Relaxed structures from a DFT study of an N vacancy near the interface of Si3N4 on the polar faces of Al0.25Ga0.75N

They can include metastable forms and reference structures, such as a clean host or a free molecule. Learned potentials proposed many of the starting structures, and made any amorphous part.

A periodic cell (Al20Ga55H21N145Si50, charge +1), relaxed in HSE06:
291
Lattice="11.4786 0 0 -0.4415 11.4701 0 -0.3003 -0.2072 23.7841" pbc="T T T"
H 7.176 10.354 0.015
N 10.172 1.189 0.436
N 9.04 4.391 0.498
N 0.021 6.594 0.486
N 5.813 5.109 0.725
N 3.239 5.711 0.731
N 6.913 1.999 0.766
N 3.737 2.669 0.844
N 0.695 3.525 0.82
N 2.113 8.866 0.809
N 10.524 9.656 0.799
N 4.269 11.077 0.777
N 8.24 7.378 0.853
N 1.601 0.379 0.958
N 5.2 8.061 0.983
N 7.426 10.441 0.99
Ga 8.678 2.497 1.171
Al 0.366 1.651 1.333
Ga 10.832 4.849 1.314
Ga 7.688 5.565 1.255
Ga 1.773 7.017 1.267
Ga 10.087 7.835 1.294
Al 9.216 10.962 1.288
Ga 6.494 0.295 1.427
Ga 5.615 3.212 1.353
Al 0.796 10.152 1.407
Ga 3.317 0.848 1.47
Ga 2.506 4.029 1.472
Ga 6.969 8.656 1.548
Ga 3.863 9.357 1.517
Al 4.763 6.36 1.673
N 0.327 1.745 3.248
N 8.748 2.509 3.194
N 10.898 4.835 3.236
N 7.745 5.538 3.239
N 9.195 10.928 3.207
N 5.608 3.323 3.324
N 1.741 7.061 3.262
N 10.066 7.822 3.25
N 0.828 10.043 3.311
N 6.489 0.205 3.367
N 3.45 0.947 3.396
N 2.533 4.082 3.379
N 6.913 8.611 3.449
N 3.862 9.325 3.432
N 4.747 6.341 3.483
Ga 1.642 0.425 3.916
Ga 10.055 1.241 3.911
Ga 6.959 2.017 3.907
Ga 0.739 3.515 3.936
Ga 9.132 4.289 3.889
Ga -0.067 6.585 3.93
Ga 8.288 7.311 3.933
Ga 10.505 9.631 3.91
Ga 3.866 2.75 3.985
Al 6.058 5.036 3.973
Al 2.981 5.816 4.007
Al 2.109 8.829 3.977
Ga 7.426 10.438 3.966
Al 5.187 8.114 4.061
Ga 4.312 11.149 4.053
N 9.217 4.301 5.847
N 6.082 5.036 5.849
N 1.663 0.448 5.881
N 10.065 1.225 5.864
N 6.957 1.958 5.879
N 3.861 2.751 5.918
N 0.744 3.539 5.886
N 2.96 5.834 5.883
N -0.048 6.551 5.886
N 8.307 7.344 5.874
N 5.169 8.132 5.918
N 2.136 8.829 5.877
N 10.505 9.641 5.858
N 7.397 10.452 5.911
N 4.34 11.126 5.99
Al 6.525 0.211 6.532
Ga 0.352 1.731 6.542
Ga 8.734 2.499 6.492
Ga 5.641 3.252 6.534
Ga 2.531 4.034 6.538
Al 10.951 4.797 6.492
Ga 7.851 5.551 6.491
Ga 4.755 6.316 6.528
Al 1.685 7.089 6.507
Ga 10.086 7.86 6.506
Ga 6.965 8.64 6.506
Al 3.863 9.362 6.535
Ga 0.801 10.132 6.537
Ga 9.187 10.914 6.532
Ga 3.422 0.96 6.566
N 6.523 0.214 8.431
N 8.742 2.501 8.434
N 10.974 4.788 8.391
N 7.812 5.549 8.421
N 1.706 7.091 8.385
N 10.09 7.901 8.449
N 6.936 8.623 8.444
N 3.903 9.326 8.418
N 3.407 0.998 8.522
N 0.4 1.699 8.508
N 5.614 3.28 8.485
N 2.593 4.001 8.485
N 4.812 6.31 8.477
N 0.829 10.183 8.505
N 9.197 10.911 8.481
Ga 9.186 4.307 9.021
Ga -0.059 6.597 9.024
Ga 8.302 7.354 9.015
Al 5.211 8.088 9.032
Ga 10.072 1.233 9.1
Ga 6.969 1.996 9.091
Al 3.883 2.753 9.111
Ga 0.824 3.511 9.13
Al 6.094 5.028 9.056
Ga 3.006 5.81 9.099
Ga 2.137 8.854 9.116
Ga 7.414 10.408 9.087
Ga 4.298 11.133 9.074
Al 1.699 0.448 9.159
Ga 10.543 9.686 9.181
N 9.194 4.313 10.943
N 6.126 4.998 10.947
N -0.02 6.64 10.945
N 8.341 7.378 10.922
N 5.211 8.084 10.918
N 10.065 1.294 11.042
N 3.9 2.762 11.007
N 2.964 5.839 11.044
N 7.425 10.413 11.049
N 4.265 11.047 11.014
N 1.676 0.446 11.076
N 7.037 1.981 11.06
N 0.819 3.495 11.125
N 2.175 8.804 11.078
N 10.552 9.749 11.201
Ga 10.967 4.863 11.524
Ga 6.462 0.17 11.61
Al 0.35 1.705 11.643
Al 8.787 2.579 11.574
Ga 5.667 3.225 11.634
Ga 7.861 5.617 11.585
Ga 4.784 6.272 11.567
Ga 10.096 7.896 11.606
Ga 6.984 8.595 11.568
Al 3.925 9.263 11.606
Ga 3.462 0.961 11.714
Al 1.668 7.071 11.679
Ga 2.609 4.056 11.796
Ga 9.129 11.026 11.752
Ga 0.941 10.115 11.864
H 0.247 1.507 13.225
H 3.648 1.104 13.288
N 8.964 2.949 13.377
N 10.814 5.199 13.45
N 6.121 0.054 13.453
N 8.092 5.768 13.498
N 5.031 6.113 13.462
N 10.001 7.81 13.499
N 6.994 8.286 13.458
N 1.405 7.158 13.555
N 4.071 8.691 13.56
N 5.604 3.148 13.747
N 2.985 4.279 13.674
N 9.044 0.008 13.807
N 1.601 9.835 13.814
H 6.578 3.409 13.935
H 0.005 4.538 13.868
Si 9.171 4.567 13.928
H 4.273 9.626 13.948
Si 8.405 7.412 14.013
Si -0.202 6.839 14.115
Si 5.503 7.625 14.05
Si 4.584 4.663 14.23
H 0.506 2.669 14.306
Si 2.401 8.346 14.324
H 9.349 10.988 14.352
Si 5.675 1.385 14.498
Si 6.986 11.208 14.51
Si 8.884 1.732 14.564
N 0.603 3.406 15.013
Si 2.222 3.92 15.148
Si 0.948 10.624 15.11
N 7.316 1.407 15.177
N 1.586 0.824 15.4
N 10.72 10.673 15.512
N 9.238 4.317 15.594
N 8.478 7.859 15.722
N 4.719 0.528 15.812
N 10.15 1.848 15.753
N 3.428 2.779 15.753
N 5.708 7.683 15.76
N 6.627 10.216 15.831
N -0.365 6.781 15.868
Si 10.657 3.468 16.015
N 4.748 4.868 15.963
N 2.838 8.049 16.024
Si -0.049 0.822 16.127
Si 3.081 1.212 16.166
H 9.071 5.105 16.204
N 1.991 5.26 16.284
Si 7.055 8.611 16.302
Si 9.824 7.575 16.745
N 1.31 10.028 16.747
Si 4.405 7.955 16.769
Si 5.304 10.911 16.825
Si 4.612 3.386 16.876
Si 0.523 5.753 17.006
H 6.512 2.114 17.053
Si 3.486 5.42 17.08
Si -0.342 10.201 17.128
Si 2.536 9.177 17.448
N 4.261 9.605 17.389
N -0.377 4.214 17.464
N 5.774 2.445 17.675
H 6.813 6.05 17.695
N -0.114 0.316 17.848
N 2.653 1.371 17.816
N 10.326 8.915 17.769
N 9.418 6.425 17.944
N 4.106 6.721 17.988
N 7.077 8.787 18.02
N 6.821 0.171 18.105
N 3.579 4.046 18.109
H 2.039 0.665 18.19
N 0.625 6.742 18.445
H 8.769 2.148 18.459
Si 7.939 5.978 18.64
Si 2.801 2.736 18.825
Si 7.355 10.388 18.751
N 9.659 2.208 18.946
Si 10.076 3.891 18.878
Si 5.845 1.366 19.129
Si 10.361 0.676 19.233
N 8.37 4.415 19.171
Si 10.59 6.5 19.225
N 2.135 8.847 19.189
N 8.985 10.666 19.326
Si 10.129 9.3 19.461
Si 6.517 8.132 19.573
Si 4.315 6.29 19.719
Si 1.624 7.267 19.78
N 5.009 -0.097 19.884
N 4.061 2.256 19.911
N 1.456 3.024 19.888
N 10.973 4.951 19.925
N 2.589 5.871 20.148
N 7.517 6.86 20.093
N 5.492 4.954 20.226
N 9.922 7.779 20.154
N 4.917 7.934 20.161
N 6.654 9.748 20.194
N 2.168 0.327 20.349
Si 7.273 4.056 20.448
N -0.005 9.885 20.428
Si 1.737 10.06 20.422
N 6.461 2.534 20.475
Si 1.181 4.653 20.467
Si 3.797 0.727 20.663
Si 4.798 9.724 20.683
Si 4.941 3.431 20.783
N 10.979 0.916 20.94
Si 1.11 1.567 20.878
H -0.374 10.693 20.94
Si 8.71 7.388 21.288
N 0.702 7.341 21.396
H 0.16 8.204 21.35
N 3.132 9.865 21.551
Si 7.269 10.077 21.783
N 8.374 0.26 21.986
H 7.557 0.846 22.182
N 0.786 4.795 22.183
N 9.529 6.015 22.151
N 8.219 8.732 22.182
N 4.043 0.94 22.348
Si 9.813 1.221 22.331
N 10.116 2.993 22.329
N 4.045 3.689 22.273
N 5.533 10.135 22.292
N 1.527 2.171 22.436
Si 8.927 4.351 22.448
Si -0.187 6.205 22.444
H 4.454 6.288 22.45
Si 4.037 10.812 22.811
Si 3.222 2.297 22.924
Si 0.311 3.316 22.872
Si 4.218 5.084 23.257
H 7.902 7.423 23.64
H 1.903 8.709 23.575
H 10.172 9.435 23.56
H 4.912 7.842 23.748

A periodic cell (Al20Ga55H21N145Si50, net moment 1 μB), relaxed in HSE06:
291
Lattice="11.4786 0 0 -0.4415 11.4701 0 -0.3003 -0.2072 23.7841" pbc="T T T"
H 7.442 10.353 0.063
N 0.046 6.595 0.515
N 9.114 4.381 0.589
N 3.295 5.717 0.73
N 6.955 2.003 0.817
N 3.784 2.685 0.82
N 5.869 5.113 0.76
N 2.126 8.88 0.838
N 4.286 11.086 0.774
N 0.775 3.524 0.864
N 8.271 7.377 0.895
N 10.525 9.678 0.887
N 1.611 0.406 1.013
N 10.113 1.218 1.029
N 5.225 8.07 1.006
N 7.471 10.435 1.066
Ga 8.734 2.442 1.305
Ga 7.749 5.557 1.296
Ga 1.804 7.021 1.276
Ga 10.116 7.847 1.332
Ga 6.532 0.289 1.437
Ga 5.657 3.207 1.377
Ga 10.89 4.826 1.366
Al 0.802 10.177 1.448
Ga 3.334 0.87 1.47
Al 0.34 1.647 1.454
Ga 2.561 4.031 1.488
Ga 3.884 9.37 1.528
Al 9.24 10.999 1.488
Ga 6.996 8.658 1.578
Al 4.803 6.365 1.69
N 8.729 2.535 3.345
N 10.934 4.821 3.289
N 7.774 5.542 3.281
N 1.771 7.057 3.279
N 10.097 7.809 3.293
N 6.514 0.196 3.394
N 3.486 0.951 3.409
N 0.396 1.756 3.374
N 5.627 3.323 3.354
N 2.575 4.087 3.401
N 3.885 9.325 3.448
N 0.85 10.043 3.356
N 9.204 10.873 3.383
N 4.774 6.34 3.502
N 6.929 8.601 3.484
Ga 10.079 1.244 3.917
Ga 9.156 4.295 3.947
Ga 1.683 0.425 3.955
Ga 6.968 2.012 3.957
Ga 3.892 2.75 4.005
Ga 0.786 3.521 3.988
Al 6.085 5.033 3.993
Al 3.012 5.815 4.021
Ga -0.037 6.574 3.955
Ga 8.312 7.311 3.96
Al 2.133 8.827 3.992
Ga 10.537 9.609 3.977
Ga 7.432 10.423 4.028
Al 5.207 8.11 4.077
Ga 4.339 11.15 4.064
N 1.694 0.435 5.924
N 10.088 1.22 5.906
N 6.961 1.946 5.931
N 3.878 2.745 5.943
N 0.773 3.543 5.937
N 9.241 4.307 5.906
N 6.101 5.03 5.872
N 2.982 5.828 5.901
N -0.025 6.544 5.915
N 8.327 7.341 5.905
N 5.187 8.124 5.938
N 2.159 8.818 5.896
N 10.536 9.624 5.92
N 7.402 10.442 5.97
N 4.357 11.118 6.009
Ga 8.753 2.49 6.504
Al 10.974 4.794 6.524
Ga 7.868 5.548 6.513
Ga 4.773 6.308 6.538
Al 1.705 7.08 6.519
Ga 10.106 7.846 6.533
Ga 6.981 8.63 6.529
Al 3.882 9.355 6.544
Ga 9.208 10.91 6.545
Al 6.534 0.202 6.563
Ga 3.445 0.953 6.585
Ga 0.371 1.723 6.553
Ga 5.656 3.246 6.554
Ga 2.555 4.03 6.561
Ga 0.828 10.122 6.563
N 10.99 4.778 8.421
N 7.82 5.54 8.443
N 1.718 7.077 8.397
N 3.917 9.317 8.429
N 6.529 0.202 8.46
N 3.424 0.99 8.543
N 0.416 1.69 8.53
N 8.752 2.49 8.455
N 5.624 3.272 8.507
N 2.609 3.991 8.508
N 4.823 6.3 8.49
N 10.101 7.886 8.476
N 6.949 8.607 8.466
N 0.847 10.171 8.531
N 9.21 10.898 8.502
Ga 9.196 4.295 9.025
Ga -0.047 6.585 9.037
Ga 8.313 7.34 9.029
Al 5.223 8.077 9.035
Ga 10.086 1.221 9.102
Ga 6.979 1.986 9.097
Al 3.897 2.742 9.125
Ga 0.837 3.499 9.14
Al 6.105 5.018 9.064
Ga 3.017 5.8 9.105
Ga 2.151 8.839 9.117
Ga 7.427 10.396 9.092
Ga 4.307 11.121 9.086
Al 1.714 0.441 9.166
Ga 10.555 9.674 9.187
N 9.198 4.3 10.946
N 8.345 7.361 10.934
N 5.218 8.071 10.917
N 10.074 1.279 11.047
N 3.909 2.749 11.021
N 6.132 4.983 10.953
N 2.967 5.828 11.049
N -0.021 6.625 10.956
N 4.269 11.032 11.025
N 1.688 0.438 11.082
N 7.041 1.965 11.066
N 0.826 3.484 11.14
N 2.183 8.78 11.07
N 7.432 10.397 11.053
N 10.56 9.734 11.205
Ga 10.967 4.847 11.526
Ga 6.471 0.153 11.609
Al 0.357 1.691 11.642
Al 8.791 2.564 11.56
Ga 5.677 3.212 11.633
Ga 7.865 5.599 11.589
Ga 4.789 6.261 11.554
Ga 10.097 7.885 11.611
Ga 6.99 8.582 11.564
Al 3.928 9.246 11.596
Ga 3.471 0.947 11.724
Al 1.664 7.054 11.676
Ga 9.136 11.01 11.748
Ga 2.617 4.045 11.793
Ga 0.951 10.101 11.837
H 0.251 1.491 13.223
H 3.67 1.105 13.295
N 8.955 2.931 13.359
N 5.041 6.102 13.443
N 6.131 0.039 13.451
N 10.798 5.181 13.451
N 8.08 5.737 13.507
N 9.98 7.792 13.502
N 6.993 8.272 13.451
N 4.077 8.669 13.531
N 1.379 7.139 13.55
N 3.003 4.276 13.667
N 1.647 9.823 13.737
N 9.044 -0.018 13.786
N 5.62 3.139 13.754
H 6.596 3.403 13.933
H 0.001 4.528 13.861
Si 9.163 4.538 13.931
H 4.265 9.604 13.924
Si 8.388 7.383 14.014
Si 5.502 7.614 14.03
Si -0.23 6.822 14.119
Si 4.601 4.66 14.214
H 0.546 2.664 14.258
Si 2.399 8.328 14.278
H 9.367 10.963 14.315
Si 5.698 1.375 14.489
Si 8.898 1.704 14.531
Si 6.995 11.181 14.505
N 0.632 3.392 14.976
Si 0.987 10.588 15.035
Si 2.233 3.932 15.137
N 7.34 1.384 15.173
N 1.639 0.785 15.346
N 10.745 10.629 15.362
N 9.242 4.255 15.595
N 10.203 1.816 15.669
N 5.681 7.674 15.739
N 8.432 7.795 15.723
N 4.726 0.54 15.792
N 3.433 2.808 15.77
N 6.623 10.19 15.825
N 4.765 4.892 15.944
N -0.422 6.744 15.867
Si -0.01 0.765 16.009
Si 10.695 3.436 15.98
N 2.819 8.046 15.959
Si 3.096 1.226 16.147
H 9.057 5.024 16.225
N 1.994 5.269 16.275
Si 7.03 8.577 16.304
Si 4.367 7.991 16.707
N 1.269 9.943 16.653
Si 9.736 7.47 16.78
Si 5.293 10.908 16.805
Si 4.651 3.413 16.853
H 6.521 2.099 17.016
Si 3.496 5.455 17.037
Si 0.516 5.771 16.992
Si -0.389 10.102 16.985
N 4.213 9.624 17.34
N -0.319 4.224 17.404
Si 2.496 9.162 17.42
N 5.786 2.44 17.635
N -0.074 0.218 17.682
N 10.246 8.877 17.712
N 2.642 1.414 17.788
H 6.763 5.727 17.839
H 8.963 2.17 17.916
N 4.002 6.802 17.924
N 9.294 6.312 17.989
N 7.039 8.744 18.017
N 6.797 0.149 18.079
N 3.642 4.096 18.108
H 2.054 0.7 18.19
N 0.51 6.797 18.41
N 9.748 2.177 18.561
Si 7.329 10.36 18.727
Si 2.844 2.769 18.815
Si 10.163 3.87 18.798
Si 7.861 5.736 18.817
Si 10.4 0.665 18.972
Si 5.822 1.357 19.098
Si 10.503 6.466 19.223
N 2.063 8.884 19.162
N 8.973 10.691 19.223
N 8.509 4.24 19.328
Si 10.085 9.301 19.413
Si 4.09 6.441 19.644
Si 6.496 8.083 19.581
N 4.991 -0.104 19.843
Si 1.459 7.347 19.77
N 4.109 2.271 19.88
N 1.523 3.106 19.859
N 11.01 4.933 19.893
N 5.094 5.064 19.949
N 2.443 5.983 20.104
N 9.84 7.782 20.122
N 4.855 7.982 20.118
N 7.435 6.772 20.164
N 6.67 9.716 20.185
N 2.168 0.372 20.318
N 6.449 2.534 20.404
N -0.054 9.936 20.382
Si 1.703 10.109 20.406
Si 1.187 4.706 20.475
N 10.974 1.089 20.596
Si 8.019 3.174 20.639
Si 3.809 0.741 20.652
Si 5.021 3.509 20.688
Si 4.789 9.743 20.666
Si 1.122 1.646 20.799
H -0.45 10.73 20.887
Si 8.67 7.344 21.313
N 0.609 7.397 21.408
H 0.034 8.237 21.402
Si 9.537 1.608 21.501
N 3.11 9.9 21.529
Si 7.279 10.065 21.779
N 8.454 0.222 21.991
N 0.813 4.815 22.197
N 9.534 5.992 22.174
N 8.177 8.688 22.199
N 4.086 0.949 22.326
N 4.183 3.705 22.25
N 5.529 10.139 22.268
H 7.689 0.742 22.436
N 1.6 2.194 22.377
N 10.255 2.974 22.411
H 4.567 6.274 22.446
Si -0.194 6.205 22.477
Si 9.02 4.286 22.568
Si 4.046 10.82 22.807
Si 3.299 2.325 22.889
Si 0.401 3.3 22.92
Si 4.302 5.081 23.273
H 1.903 8.736 23.603
H 7.931 7.422 23.68
H 10.13 9.525 23.654
H 4.949 7.855 23.77

A periodic cell (Al20Ga55H21N145Si50, charge -1), relaxed in HSE06:
291
Lattice="11.4786 0 0 -0.4415 11.4701 0 -0.3003 -0.2072 23.7841" pbc="T T T"
H 7.421 10.35 0.064
N 0.048 6.591 0.518
N 9.112 4.383 0.588
N 3.282 5.71 0.748
N 6.95 2.004 0.83
N 3.776 2.675 0.831
N 5.861 5.112 0.758
N 2.123 8.876 0.84
N 4.284 11.083 0.774
N 0.769 3.52 0.867
N 8.267 7.375 0.891
N 10.521 9.674 0.887
N 1.605 0.4 1.028
N 10.108 1.217 1.046
N 5.221 8.067 1.01
N 7.464 10.433 1.067
Ga 8.73 2.447 1.296
Ga 7.739 5.553 1.284
Ga 1.806 7.012 1.273
Ga 10.115 7.839 1.322
Ga 6.524 0.287 1.431
Ga 5.646 3.209 1.365
Ga 10.887 4.825 1.36
Al 0.798 10.169 1.447
Ga 3.334 0.865 1.466
Al 0.338 1.649 1.453
Ga 2.556 4.026 1.489
Ga 3.881 9.368 1.523
Al 9.234 10.995 1.483
Ga 6.991 8.654 1.574
Al 4.796 6.357 1.684
N 8.725 2.535 3.347
N 10.931 4.82 3.289
N 7.77 5.54 3.279
N 1.767 7.055 3.284
N 10.093 7.805 3.291
N 6.51 0.193 3.394
N 3.483 0.946 3.412
N 0.393 1.754 3.378
N 5.621 3.322 3.353
N 2.569 4.082 3.406
N 3.881 9.322 3.447
N 0.846 10.036 3.357
N 9.199 10.868 3.382
N 4.771 6.337 3.501
N 6.926 8.598 3.483
Ga 1.679 0.42 3.948
Ga 10.074 1.242 3.905
Ga 6.962 2.011 3.948
Ga 9.152 4.294 3.942
Ga 3.888 2.746 4.001
Ga 0.782 3.519 3.986
Al 6.081 5.03 3.987
Al 3.009 5.811 4.018
Ga -0.04 6.572 3.951
Ga 8.309 7.308 3.954
Al 2.13 8.822 3.99
Ga 10.531 9.604 3.973
Ga 7.428 10.42 4.024
Al 5.203 8.106 4.072
Ga 4.336 11.146 4.061
N 1.69 0.432 5.922
N 10.084 1.217 5.902
N 6.958 1.943 5.928
N 3.875 2.742 5.942
N 0.769 3.541 5.938
N 9.238 4.306 5.904
N 6.099 5.028 5.87
N 2.98 5.826 5.9
N -0.028 6.543 5.915
N 8.324 7.339 5.903
N 5.184 8.122 5.935
N 2.157 8.816 5.896
N 10.533 9.621 5.918
N 7.399 10.439 5.968
N 4.354 11.115 6.009
Ga 0.367 1.72 6.548
Ga 8.75 2.487 6.498
Ga 5.653 3.244 6.55
Al 10.971 4.793 6.522
Ga 7.865 5.546 6.51
Ga 4.771 6.306 6.535
Al 1.702 7.078 6.517
Ga 10.103 7.844 6.532
Ga 6.978 8.627 6.526
Al 3.879 9.353 6.542
Ga 9.205 10.909 6.542
Al 6.531 0.201 6.559
Ga 3.442 0.95 6.581
Ga 2.552 4.027 6.558
Ga 0.825 10.119 6.561
N 10.987 4.777 8.419
N 7.818 5.539 8.441
N 1.715 7.076 8.394
N 3.915 9.314 8.426
N 6.528 0.2 8.458
N 3.422 0.987 8.539
N 0.413 1.687 8.526
N 8.75 2.489 8.451
N 5.622 3.272 8.503
N 2.607 3.99 8.506
N 4.821 6.299 8.487
N 10.098 7.884 8.475
N 6.946 8.606 8.464
N 0.844 10.168 8.529
N 9.207 10.896 8.499
Ga 9.193 4.294 9.024
Ga -0.049 6.584 9.038
Ga 8.31 7.339 9.03
Al 5.221 8.076 9.035
Ga 10.083 1.22 9.1
Ga 6.977 1.985 9.096
Al 3.895 2.74 9.122
Ga 0.835 3.497 9.138
Al 6.102 5.016 9.064
Ga 3.016 5.8 9.103
Ga 2.15 8.837 9.118
Ga 7.425 10.394 9.093
Ga 4.305 11.119 9.085
Al 1.711 0.438 9.164
Ga 10.553 9.672 9.19
N 9.197 4.301 10.944
N 8.343 7.359 10.933
N 5.217 8.071 10.915
N 10.07 1.278 11.043
N 3.908 2.747 11.014
N 6.131 4.982 10.951
N 2.966 5.829 11.043
N -0.022 6.623 10.955
N 4.268 11.03 11.022
N 1.684 0.433 11.076
N 7.04 1.966 11.062
N 0.824 3.481 11.135
N 2.183 8.779 11.069
N 7.43 10.396 11.053
N 10.557 9.733 11.206
Ga 10.966 4.846 11.53
Ga 6.468 0.155 11.61
Al 0.355 1.687 11.639
Al 8.79 2.564 11.56
Ga 5.674 3.211 11.639
Ga 7.863 5.599 11.595
Ga 4.788 6.262 11.558
Ga 10.095 7.883 11.614
Ga 6.988 8.58 11.569
Al 3.928 9.245 11.603
Ga 3.467 0.946 11.721
Al 1.663 7.053 11.68
Ga 2.616 4.044 11.79
Ga 0.951 10.097 11.845
Ga 9.133 11.01 11.755
H 0.247 1.479 13.216
H 3.65 1.096 13.288
N 6.128 0.047 13.448
N 8.958 2.933 13.356
N 5.045 6.105 13.441
N 10.8 5.182 13.452
N 8.083 5.738 13.509
N 1.377 7.142 13.55
N 9.979 7.792 13.501
N 6.994 8.269 13.452
N 4.079 8.669 13.533
N 2.998 4.291 13.649
N 5.619 3.141 13.74
N 1.647 9.816 13.738
N 9.042 -0.018 13.783
H 6.593 3.406 13.925
H 0.002 4.526 13.867
Si 9.166 4.539 13.935
H 4.263 9.601 13.934
Si 8.389 7.385 14.022
Si 5.503 7.614 14.042
Si -0.229 6.824 14.125
Si 4.594 4.663 14.213
H 0.545 2.652 14.261
Si 2.404 8.322 14.29
H 9.363 10.963 14.316
Si 5.691 1.378 14.497
Si 8.898 1.708 14.532
Si 6.99 11.186 14.506
N 0.631 3.389 14.967
Si 0.985 10.579 15.037
Si 2.235 3.932 15.124
N 7.339 1.389 15.167
N 1.632 0.775 15.337
N 10.742 10.62 15.364
N 9.245 4.251 15.597
N 10.206 1.813 15.663
N 3.44 2.777 15.698
N 5.685 7.674 15.746
N 8.434 7.799 15.728
N 4.727 0.525 15.787
N 6.623 10.193 15.82
N 4.747 4.885 15.933
N -0.427 6.749 15.867
Si -0.01 0.758 16.006
Si 10.701 3.433 15.984
N 2.828 8.043 15.965
Si 3.095 1.216 16.136
H 9.055 5.014 16.233
N 1.987 5.291 16.231
Si 7.031 8.584 16.312
Si 4.372 7.963 16.735
N 1.272 9.935 16.652
Si 4.609 3.401 16.837
Si 9.736 7.472 16.791
Si 5.294 10.904 16.816
H 6.508 2.115 17.015
Si 3.477 5.441 17.049
Si 0.526 5.774 16.983
Si -0.384 10.101 16.99
N 4.219 9.615 17.341
N -0.311 4.229 17.401
Si 2.505 9.158 17.425
N 5.763 2.448 17.624
N -0.07 0.221 17.678
N 10.251 8.88 17.717
N 2.651 1.394 17.779
H 8.949 2.183 17.945
H 6.768 5.753 17.858
N 4.01 6.776 17.946
N 3.551 4.049 18.026
N 9.305 6.316 17.999
N 7.045 8.764 18.017
N 6.795 0.161 18.079
H 2.078 0.666 18.178
N 0.534 6.798 18.402
N 9.761 2.189 18.555
Si 7.335 10.378 18.728
Si 2.844 2.758 18.807
Si 10.171 3.884 18.803
Si 7.859 5.753 18.845
Si 10.407 0.674 18.971
Si 5.807 1.387 19.107
Si 10.527 6.475 19.222
N 2.071 8.886 19.164
N 8.985 10.701 19.221
N 8.518 4.253 19.334
Si 10.103 9.311 19.421
Si 6.505 8.103 19.589
Si 4.18 6.37 19.698
Si 1.504 7.33 19.765
N 4.991 -0.1 19.852
N 4.127 2.292 19.873
N 1.526 3.092 19.865
N -0.449 4.939 19.894
N 5.187 5.134 20.134
N 2.466 5.96 20.105
N 9.886 7.792 20.133
N 4.866 8.007 20.108
N 7.483 6.829 20.161
N 6.687 9.739 20.189
N 2.183 0.375 20.323
N 6.451 2.536 20.404
N -0.039 9.949 20.387
Si 1.721 10.11 20.413
Si 1.215 4.703 20.473
Si 3.822 0.773 20.65
N 10.978 1.093 20.596
Si 8.009 3.184 20.635
Si 5.042 3.595 20.67
Si 4.794 9.742 20.662
Si 1.129 1.644 20.803
H -0.431 10.751 20.882
Si 8.697 7.37 21.311
N 0.642 7.393 21.414
H 0.068 8.233 21.4
Si 9.537 1.622 21.49
N 3.114 9.884 21.544
Si 7.292 10.081 21.78
N 8.46 0.239 21.995
N 0.822 4.809 22.201
N 9.547 6.003 22.177
N 8.211 8.716 22.206
N 4.082 0.948 22.333
N 4.159 3.697 22.263
N 5.539 10.146 22.274
H 7.677 0.764 22.4
N 1.59 2.179 22.39
N 10.253 2.978 22.415
Si -0.179 6.203 22.468
H 4.515 6.319 22.492
Si 9.021 4.295 22.556
Si 4.047 10.818 22.798
Si 3.296 2.327 22.89
Si 0.4 3.297 22.918
Si 4.289 5.084 23.25
H 1.901 8.73 23.605
H 7.93 7.421 23.675
H 10.119 9.517 23.654
H 4.94 7.842 23.774
